Relaxed surfaces of NaBe6Sc4Si12O36 (P6/m)

Miller indices refer to the conventional cell with roughly a = 9.6 Å, c = 9.2 Å. A slab's termination, or an adsorbate's site, needn't be the most stable one. Unless it was free, the lattice is the bulk crystal's, which may come from another functional.

A (10-10) slab (12 Be, 2 Na, 72 O, 8 Sc and 24 Si atoms, net moment 2 μB), relaxed in r2SCAN:
118
Lattice="9.1047 0 0 0 9.6128 0 0 0 31.5498" pbc="T T F"
O 5.812 8.478 7.733
O 3.13 8.875 7.683
O 8.083 0.196 7.86
Be 2.794 0.696 7.982
O 1.481 1.389 8.044
Be 7.285 8.517 7.982
O 3.503 3.478 8.502
Si 4.5 8.871 8.491
O 1.364 6.488 8.634
O 7.918 7.174 8.617
Si 0.207 0.705 8.713
O 6.081 3.294 8.662
O 4.341 1.012 8.788
Sc 2.106 4.726 8.985
Sc 7.064 4.968 8.952
Si 4.698 2.629 9.156
Si 0.264 7.378 9.348
O 0.659 8.958 9.588
O 8.859 1.744 9.945
O 4.405 7.955 9.87
O 3.208 5.626 10.612
O 5.911 5.789 10.565
O 1.35 3.862 10.68
O 7.794 4.11 10.715
O 4.619 2.644 10.821
Si 9.034 3.08 10.837
Si 4.504 6.618 10.779
O 0.021 6.948 10.934
Na 0.088 0.033 11.682
Be 2.303 4.777 11.67
Be 6.782 4.927 11.667
O 9.049 2.436 12.344
O 4.524 7.107 12.325
Si 4.578 3.116 12.351
Si 0.01 6.471 12.456
O 3.247 3.984 12.724
O 5.843 4.086 12.704
O 1.298 5.538 12.762
O 7.758 5.663 12.801
O 4.614 1.838 13.361
O 0.059 7.841 13.37
Si 9.084 2.282 13.941
Si 4.535 7.359 13.897
O 0.006 0.666 14.14
O 4.56 8.944 14.164
Sc 2.315 4.797 14.409
Sc 6.772 4.807 14.415
Si 4.567 0.865 14.646
O 1.301 2.955 14.582
O 7.767 2.953 14.591
O 3.215 6.678 14.561
O 5.834 6.667 14.59
Si 0.01 8.76 14.717
O 3.238 1.1 15.554
O 5.869 1.098 15.594
O 1.322 8.521 15.624
O 7.78 8.519 15.59
Be 2.295 2.4 15.758
Be 6.81 2.407 15.792
Be 2.292 7.208 15.782
Be 6.813 7.211 15.768
O 7.782 5.899 15.926
O 3.236 3.709 15.955
O 5.866 3.706 15.995
O 1.325 5.9 15.959
Si 9.095 5.66 16.833
Si 4.538 3.941 16.904
O 1.337 1.853 16.959
O 7.803 1.852 16.968
O 5.889 7.741 16.989
O 3.271 7.752 16.96
Sc 2.333 0 17.135
Sc 6.789 0.009 17.141
O 9.099 4.141 17.41
O 4.545 5.475 17.386
Si 0.02 2.525 17.609
Si 4.569 7.06 17.653
O 4.491 2.968 18.189
O 9.046 6.578 18.18
O 1.346 8.756 18.749
O 3.262 0.721 18.845
O 5.858 0.822 18.825
O 7.807 8.881 18.788
Si 9.094 7.948 19.093
Si 4.526 1.69 19.199
O 0.055 2.371 19.205
O 4.58 7.312 19.224
Be 6.801 0.029 19.88
Na 9.017 4.774 19.868
Be 2.323 9.492 19.882
O 9.084 7.472 20.615
Si 0.071 1.727 20.713
O 4.486 2.162 20.729
O 1.31 0.696 20.835
Si 4.6 7.801 20.77
O 7.755 0.944 20.87
O 5.897 8.793 20.938
O 3.193 8.63 20.985
O 0.246 3.063 21.605
O 4.699 6.464 21.68
O 8.445 5.461 21.962
Si 8.841 7.041 22.202
Si 4.407 2.177 22.394
Sc 6.999 0.081 22.565
Sc 2.041 9.452 22.598
O 4.764 3.794 22.762
Si 8.898 4.101 22.837
O 3.024 1.512 22.888
O 1.187 7.245 22.933
O 7.741 7.931 22.916
O 5.601 1.328 23.048
Si 4.604 5.548 23.059
O 7.624 3.417 23.506
Be 6.311 4.111 23.568
Be 1.82 5.903 23.568
O 1.022 4.61 23.69
O 3.293 5.941 23.817
O 5.975 5.544 23.867

A (10-10) slab (12 Be, 2 Na, 72 O, 8 Sc and 24 Si atoms, net moment 2 μB), relaxed in r2SCAN with the first 59 atoms held:
118
Lattice="9.1047 0 0 0 9.6128 0 0 0 31.4367" pbc="T T F"
O 3.227 1.089 12.137
O 5.877 1.089 12.137
O 1.325 8.522 12.131
O 7.779 8.522 12.131
Be 2.289 2.403 12.306
Be 6.816 2.403 12.306
Be 2.289 7.21 12.306
Be 6.816 7.21 12.306
O 3.227 3.717 12.475
O 5.877 3.717 12.475
O 1.325 5.897 12.481
O 7.779 5.897 12.481
Si 4.552 3.955 13.38
Si 0 5.663 13.364
O 1.325 1.898 13.53
O 7.779 1.898 13.53
O 3.227 7.72 13.528
O 5.877 7.72 13.528
Sc 2.303 0 13.694
Sc 6.802 0 13.694
O 4.552 5.464 13.941
O 0 4.169 14.019
Si 0 2.546 14.174
Si 4.552 7.055 14.187
O 4.552 2.947 14.635
O 0 6.609 14.692
O 3.227 0.803 15.415
O 5.877 0.803 15.415
O 1.325 8.805 15.419
O 7.779 8.805 15.419
Si 4.552 1.706 15.662
Si 0 7.923 15.658
O 0 2.367 15.796
O 4.552 7.324 15.775
Be 2.289 0 16.469
Be 6.816 0 16.469
Na 0 4.806 16.469
O 0 7.246 17.141
O 4.552 2.289 17.162
Si 0 1.69 17.279
Si 4.552 7.907 17.275
O 1.325 0.807 17.518
O 7.779 0.807 17.518
O 3.227 8.81 17.522
O 5.877 8.81 17.522
O 0 3.004 18.245
O 4.552 6.666 18.302
Si 4.552 2.557 18.751
Si 0 7.066 18.763
O 0 5.444 18.918
O 4.552 4.148 18.996
Sc 2.303 0 19.243
Sc 6.802 0 19.243
O 3.227 1.893 19.409
O 5.877 1.893 19.409
O 1.325 7.715 19.407
O 7.779 7.715 19.407
Si 0 3.95 19.573
Si 4.552 5.658 19.557
O 0 7.551 7.386
O 4.552 2.772 7.468
Na 0 0.225 7.557
Si 0 6.816 8.749
O 0 2.15 8.787
Be 3.013 5.811 8.795
Be 6.091 5.811 8.795
Si 4.552 3.291 8.925
O 4.552 6.681 8.891
O 1.435 5.951 9.136
O 7.67 5.951 9.136
O 3.311 4.358 9.302
O 5.794 4.358 9.302
O 0 7.951 9.953
O 4.552 2.096 10.085
Si 0 2.224 10.327
Si 4.552 7.357 10.416
O 4.552 8.992 10.554
Sc 2.151 4.765 10.891
Sc 6.954 4.765 10.891
O 0 0.785 11.067
O 1.294 2.978 11.101
O 7.81 2.978 11.101
O 3.228 6.716 11.108
O 5.877 6.716 11.108
Si 4.552 0.909 11.162
Si 0 8.83 11.252
O 1.308 3.724 20.481
O 7.796 3.724 20.481
O 3.249 5.889 20.497
O 5.855 5.889 20.497
Be 2.28 2.433 20.614
Be 6.824 2.433 20.614
Be 2.271 7.17 20.626
Be 6.834 7.17 20.626
O 1.317 1.094 20.746
O 7.788 1.094 20.746
O 3.233 8.524 20.77
O 5.872 8.524 20.77
Si 0 0.743 21.622
Si 4.552 8.847 21.65
O 3.24 2.982 21.803
O 5.865 2.982 21.803
O 1.301 6.613 21.798
O 7.804 6.613 21.798
O 4.552 0.749 22.132
Sc 2.271 4.814 22.121
Sc 6.833 4.814 22.121
O 0 8.834 22.057
Si 4.552 2.324 22.497
Si 0 7.279 22.556
O 0 1.605 23.012
O 4.552 7.973 23.028
Si 0 3.12 23.466
Si 4.552 6.458 23.48
O 1.341 3.855 23.627
O 7.764 3.855 23.627
O 3.213 5.721 23.646
O 5.892 5.721 23.646

A (11-21) slab (18 Be, 3 Na, 108 O, 12 Sc and 36 Si atoms, net moment 1 μB), relaxed in r2SCAN with the first 64 atoms held:
177
Lattice="13.2401 0 0 2.7713 12.9468 0 0 0 27.4788" pbc="T T F"
O 1.926 6.693 11.528
O 2.652 9.071 11.7
Si 3.393 10.5 11.746
O 6.724 6.302 11.84
O 13.001 9.158 11.781
O 15.549 11.708 11.905
Si 5.639 7.51 11.999
O 6.38 8.938 12.045
O 9.271 8.851 11.964
O 7.106 11.316 12.217
O 8.253 1.545 12.415
O 8.032 4.21 12.404
O 1.303 4.303 12.455
Si 14.37 12.662 12.504
Si 7.535 12.826 12.626
O 12.989 11.852 12.665
Be 11.325 3.804 12.941
O 11.387 5.426 12.928
Sc 14.428 8.098 12.923
Be 6.09 10.278 12.941
Be 12.692 10.263 12.929
O 4.475 10.545 12.938
Sc 10.938 12.413 12.923
Si 8.524 2.9 13.24
O 11.093 10.325 13.201
O 4.952 7.154 13.434
Si 10.01 9.131 13.381
O 3.608 0.56 13.517
O 8.928 12.79 13.455
O 10.076 3.019 13.652
O 12.553 3.226 13.831
O 12.04 0.379 13.903
Si 0.879 3.646 13.862
O 10.741 7.793 13.897
Na 6.261 5.063 13.998
O 1.78 2.332 14.099
Si 11.643 6.48 14.134
O 13.722 9.746 14.093
O 13.209 6.9 14.165
O 2.446 7.106 14.344
O 8.914 9.565 14.479
O 6.365 10.282 14.541
Si 2.512 0.994 14.615
O 7.569 2.971 14.561
Si 3.998 7.225 14.755
O 4.2 12.747 14.794
Sc 11.334 2.027 15.073
O 1.135 4.699 15.068
Be 14.437 6.321 15.054
Sc 4.355 10.658 15.073
O 10.818 12.527 15.058
Be 9.203 12.794 15.054
Be 15.841 12.809 15.067
O 15.545 11.22 15.331
Si 7.758 10.246 15.37
O 11.219 5.822 15.541
Si 14.163 10.41 15.492
O 4.49 5.915 15.592
O 4.269 8.58 15.581
O 8.187 11.756 15.778
O 6.141 1.187 15.951
O 3.251 1.274 16.031
Si 6.883 2.615 15.997
O 12.984 11.364 16.091
O 11.81 1.231 6.701
Na 3.04 12.835 6.963
O 12.868 3.703 7.333
O 10.094 3.15 7.364
Si 11.787 2.547 7.525
Be 14.166 4.467 7.579
O 14.045 6.055 7.589
O 9.047 6.03 7.659
O 4.525 11.587 7.87
O 7.748 3.775 7.978
O 2.368 3.907 7.988
Si 9.31 4.426 8.051
O 6.539 6.566 8.068
Sc 8.392 1.68 8.311
O 11.028 12.624 8.398
Be 6.457 4.837 8.476
O 4.906 8.961 8.508
O 5.092 0.18 8.685
O 4.871 4.863 8.656
Si 7.999 6.687 8.725
Sc 4.597 7.132 8.702
Si 14.214 6.817 8.94
Si 4.994 10.552 8.915
Be 7.817 11.675 8.94
Si 3.562 3.905 9.03
O 11.829 2.187 9.163
O 2.544 7.262 9.235
O 13.365 8.169 9.305
O 6.66 10.692 9.316
O 10.217 4.677 9.366
O 4.288 2.521 9.467
O 9.128 10.973 9.569
Si 10.673 11.577 9.576
O 8.435 7.934 9.668
Si 5.292 1.305 9.788
O 6.895 1.761 9.831
O 7.642 5.355 9.798
O 11.646 10.249 9.756
O 9.38 1.879 10.063
O 13.606 5.555 10.108
Si 12.285 8.852 10.311
O 2.919 4.499 10.447
O 4.236 10.671 10.392
Si 10.972 2.134 10.486
O 11.178 7.659 10.5
Sc 11.298 5.458 10.716
Sc 7.794 9.804 10.727
Be 8.07 1.231 10.838
O 4.557 7.346 10.814
Be 2.945 7.689 10.788
Be 9.633 7.708 10.89
O 10.754 12.509 10.939
Si 1.637 5.159 11.127
O 4.983 0.78 11.311
O 11.275 3.474 11.394
Si 8.019 5.475 11.374
O 11.359 0.901 11.453
O 9.405 6.238 11.469
O 5.796 3.814 16.13
O 12.812 1.04 16.2
O 10.275 3.473 16.198
O 9.89 1.049 16.287
Si 11.884 12.545 16.274
O 14.321 9.254 16.624
O 7.464 9.376 16.713
Si 4.669 4.816 16.784
Si 10.828 4.872 16.753
O 14.435 6.653 16.797
O 3.263 4.031 16.956
Be 9.526 2.402 17.08
Be 4.54 8.848 17.101
O 4.51 10.53 17.074
Sc 4.729 0.232 17.185
Be 3.007 2.424 17.161
O 7.936 2.653 17.233
Sc 1.283 4.61 17.331
O 1.421 2.478 17.49
Si 14.864 8.047 17.546
Si 0.338 1.277 17.615
O 11.09 12.367 17.641
O 12.104 4.284 17.673
O 9.798 5.65 17.708
O 3.26 8.062 17.664
O 5.241 5.399 18.151
Si 7.122 8.799 18.211
O 3.775 12.861 18.153
O 4.152 1.922 18.279
O 7.893 7.367 18.31
O 5.511 8.508 18.327
Si 4.639 11.504 18.375
O 6.216 11.942 18.469
O 12.461 1.798 18.677
O 10.047 2.787 18.695
O 8.677 12.302 18.717
Si 11.618 3.156 18.892
Si 8.764 6.144 18.874
Be 6.233 4.683 19.007
O 14.666 8.463 19.126
Be 7.553 11.275 19.052
Si 10.329 12.314 19.11
O 1.235 4.978 19.234
Sc 8.015 2.685 19.287
O 7.76 4.902 19.257
O 7.607 9.815 19.335
Na 12.602 9.972 19.311
Sc 3.513 8.776 19.454
O 5.982 3.232 19.567
O 3.993 10.628 19.59
O 7.754 0.887 19.725
Si 4.589 2.339 19.81
O 10.874 11.113 19.935
Be 13.351 4.581 20.003
O 12.065 3.906 20.242

A (0001) slab (12 Be, 2 Na, 72 O, 8 Sc and 24 Si atoms, net moment 1.9 μB), relaxed in r2SCAN with the first 65 atoms held:
118
Lattice="9.6128 0 0 -4.8064 8.3249 0 0 0 33.1093" pbc="T T F"
O 4.003 1.053 12.003
O 6.699 2.94 12.003
O 1.089 3.994 12.003
O 3.717 4.331 12.003
O -1.893 5.385 12.003
O 0.803 7.272 12.003
O 7.095 0.694 13.328
Si 3.101 0.807 13.328
O 1.86 1.834 13.328
Si 7.364 2.282 13.328
O -0.658 2.527 13.328
Si 0.852 3.089 13.328
Si 3.955 5.236 13.328
O 5.464 5.798 13.328
Si -2.557 6.043 13.328
O 2.947 6.491 13.328
Si 1.706 7.518 13.328
O -2.289 7.631 13.328
O 4.003 1.053 14.653
O 6.699 2.94 14.653
O 1.089 3.994 14.653
O 3.717 4.331 14.653
O -1.893 5.385 14.653
O 0.803 7.272 14.653
Be 4.806 0 15.591
Sc 4.806 2.775 15.577
Be -2.403 4.162 15.591
Be 2.403 4.162 15.591
Sc 0 5.55 15.577
O 5.614 1.049 16.555
O 2.908 2.939 16.555
O -1.091 3.988 16.555
O 5.897 4.337 16.555
O 1.898 5.386 16.555
O -0.807 7.276 16.555
Na 0 0 17.88
O 2.44 0.673 17.88
Si 6.496 0.81 17.88
O 7.81 1.776 17.88
Si 2.26 2.294 17.88
O 0.637 2.449 17.88
Si -0.857 3.104 17.88
Si 5.663 5.221 17.88
O 4.169 5.876 17.88
Si 2.546 6.031 17.88
O -3.004 6.549 17.88
Si -1.69 7.515 17.88
O 2.367 7.652 17.88
O 5.614 1.049 19.205
O 2.908 2.939 19.205
O -1.091 3.988 19.205
O 5.897 4.337 19.205
O 1.898 5.386 19.205
O -0.807 7.276 19.205
Be 4.806 0 20.169
Sc 4.806 2.775 20.183
Be -2.403 4.162 20.169
Be 2.403 4.162 20.169
Sc 0 5.55 20.183
O 4.003 1.053 21.107
O 6.699 2.94 21.107
O 1.089 3.994 21.107
O 3.717 4.331 21.107
O -1.893 5.385 21.107
O 0.803 7.272 21.107
O 2.403 4.162 7.948
O 7.209 4.161 7.948
O 0 8.324 7.948
Na 4.806 8.322 8.151
O 2.399 1.092 8.377
O 7.467 1.531 8.377
O 0.254 2.623 8.377
O 4.553 5.7 8.377
O -2.661 6.792 8.377
O 2.407 7.232 8.377
Si 6.296 0.309 8.713
Si 1.926 2.717 8.713
Si -1.39 3.026 8.713
Si 6.196 5.297 8.713
Si 2.879 5.607 8.712
Si -1.49 8.014 8.713
O 5.8 0.846 10.16
O 2.639 2.878 10.16
O -1.174 3.724 10.16
O 5.98 4.6 10.16
O 2.167 5.446 10.16
O -0.994 7.479 10.161
Sc 4.806 2.775 11.036
Sc 0 5.55 11.035
Be 4.806 0 11.109
Be -2.403 4.162 11.108
Be 2.403 4.162 11.108
O 7.077 0.66 22.442
Si 3.091 0.829 22.438
O 1.814 1.808 22.373
Si 7.341 2.252 22.419
O -0.684 2.471 22.368
Si 0.807 3.051 22.388
Si 1.701 7.483 22.448
O -2.276 7.63 22.44
Si 3.969 5.16 22.502
O 5.496 5.716 22.522
Si -2.522 6.041 22.465
O 2.905 6.402 22.516
O 3.964 1.171 23.735
O 6.666 2.97 23.684
O 0.989 3.983 23.704
O 3.694 4.23 23.818
O -1.794 5.408 23.802
O 0.734 7.32 23.772
Be 5.033 0.35 24.499
Be 6.957 4.289 24.509
Be 2.309 4.399 24.498
Sc 0.195 5.609 24.792
Sc 5.091 2.812 25.122
O 1.775 5.2 25.641
O 5.493 1.045 25.704
O 6.193 4.231 25.753

A (20-21) slab (18 Be, 3 Na, 108 O, 12 Sc and 36 Si atoms, net moment 1 μB), relaxed in r2SCAN:
177
Lattice="9.6128 0 0 4.8064 20.0221 0 0 0 25.8696" pbc="T T F"
O 2.022 0.745 7.187
O 5.831 18.286 7.268
Be 7.102 19.256 7.285
O 3.135 12.652 7.57
O 10.674 10.867 7.7
O 8.4 18.616 7.745
O 4.164 2.29 7.842
Sc 9.713 14.687 7.776
O 11.162 15.881 7.785
O 7.628 7.294 7.926
Na 5.233 12.126 7.924
O 10.51 5.702 7.952
Si 2.714 1.711 8.224
Si 5.784 2.2 8.202
Be 9.907 9.833 8.429
Si 11.562 12.034 8.367
Si 5.453 17.286 8.37
Si 11.191 6.987 8.48
O 7.392 12.188 8.485
O 13.605 16.738 8.515
O 5.968 0.573 8.626
O 10.445 8.336 8.733
Be 12.007 19.674 8.738
O 1.821 2.955 8.838
O 10.426 13.276 8.789
O 11.439 18.233 8.841
Sc 9.632 4.179 8.937
O 3.104 6.921 8.886
Si 11.988 16.723 8.876
O 8.606 0.061 9.114
Si 7.233 6.607 9.24
Sc 9.425 19.074 9.215
O 6.505 16.612 9.331
O 7.854 5.028 9.418
O 8.714 15.11 9.434
O 3.013 0.656 9.59
O 5.621 6.411 9.624
O 8.865 10.099 9.567
O 5.896 2.94 9.715
Si 7.888 11.44 9.769
O 8.533 2.688 9.888
O 11.973 11.549 9.879
Si 4.102 6.3 10.057
Be 7.237 3.733 10.166
Be 2.392 3.781 10.209
Be 9.623 13.625 10.157
Si 8.798 1.143 10.264
O 3.699 4.741 10.313
Si 7.838 16.229 10.254
O 11.901 16.086 10.358
O 7.829 7.41 10.599
O 8.674 17.576 10.571
O 10.659 4.576 10.651
O 6.661 10.922 10.742
O 8.839 12.399 10.73
Sc 9.492 8.547 10.79
O 0.685 0.996 10.933
Si 2.305 1.13 10.991
O 2.838 2.619 11.221
O 11.451 9.326 11.23
Si 12.17 10.79 11.259
Sc 4.848 3.314 11.426
O 3.765 7.135 11.411
O 10.394 14.171 11.433
O 10.434 19.229 11.37
O 7.844 0.745 11.542
O 4.141 10.615 11.504
O 10.732 6.997 11.612
O 7.244 15.585 11.589
O 6.758 4.135 11.695
Si 11.286 15.486 11.734
Be 2.421 7.969 11.913
Si 5.686 10.429 11.912
Be 9.601 17.95 11.915
Si 10.48 5.448 12.025
Be 7.22 7.872 12.019
O 2.722 0.166 12.192
Si 6.405 0.337 12.205
O 5.926 8.852 12.23
O 10.295 16.564 12.419
O 5.501 1.643 12.494
O 11.494 11.676 12.454
O 8.998 5.235 12.611
O 8.508 8.745 12.58
Sc 9.613 12.591 12.639
O 12.492 15.087 12.738
Si 7.403 5.105 12.821
O 6.668 6.54 12.779
Na 0 0 12.935
Si 7.016 14.917 13.049
O 1.927 4.935 13.131
O 7.752 13.482 13.091
Sc 4.806 7.431 13.231
O 5.911 11.277 13.29
O 5.421 14.787 13.259
O 2.925 8.346 13.416
O 8.918 18.379 13.376
O 4.124 3.458 13.451
O 8.493 11.17 13.639
Si 8.014 19.685 13.664
O 11.697 19.856 13.677
Si 3.939 14.574 13.845
Be 7.199 12.151 13.851
Be 4.818 2.072 13.954
Si 8.734 9.593 13.958
Be 11.998 12.053 13.956
Si 3.133 4.536 14.136
O 7.661 15.887 14.174
O 7.175 4.437 14.281
O 3.687 13.025 14.257
O 6.575 19.277 14.328
O 4.025 5.851 14.437
O 10.278 9.407 14.366
Sc 9.571 16.708 14.443
O 3.985 0.793 14.499
O 10.654 12.887 14.458
Si 2.249 9.232 14.61
O 2.968 10.696 14.64
O 11.581 17.403 14.649
Si 12.114 18.892 14.878
O 13.734 19.026 14.936
O 5.58 7.623 15.139
O 7.758 9.1 15.127
Sc 4.927 11.475 15.08
O 3.76 15.446 15.218
O 5.746 2.446 15.299
O 6.59 12.612 15.27
O 2.519 3.936 15.512
Si 6.581 3.793 15.616
O 10.72 15.281 15.557
Si 5.621 18.879 15.606
Be 4.796 6.397 15.713
Be 12.027 16.241 15.66
Be 7.182 16.289 15.704
Si 10.317 13.722 15.813
O 2.446 8.473 15.99
O 5.886 17.334 15.982
Si 6.531 8.582 16.1
O 8.798 13.611 16.246
O 8.523 17.082 16.155
O 5.555 9.923 16.303
O 11.406 19.366 16.279
O 5.705 4.912 16.436
O 7.914 3.41 16.539
O 6.565 14.994 16.452
Si 7.186 13.415 16.63
Sc 4.994 0.948 16.655
O 5.813 19.961 16.756
Sc 4.787 15.843 16.933
O 2.98 1.789 17.029
Si 2.431 3.299 16.994
O 11.315 13.101 16.984
O 12.598 17.067 17.031
Be 2.412 0.348 17.132
O 3.993 6.746 17.081
O 3.974 11.687 17.137
O 8.451 19.449 17.243
O 0.814 3.284 17.354
O 7.028 7.834 17.385
Be 4.512 10.189 17.441
Si 3.228 13.035 17.389
Si 8.966 2.736 17.5
Si 2.857 7.988 17.503
Si 11.705 18.311 17.646
Si 8.635 17.822 17.667
Na 9.186 7.896 17.946
O 6.791 12.728 17.943
O 3.909 14.32 17.918
O 10.255 17.732 18.027
O 6.019 1.406 18.124
O 3.257 4.141 18.085
Sc 4.706 5.335 18.094
O 3.746 9.155 18.169
O 11.284 7.37 18.3
Be 7.318 0.766 18.585
O 8.588 1.737 18.602
O 12.397 19.277 18.683
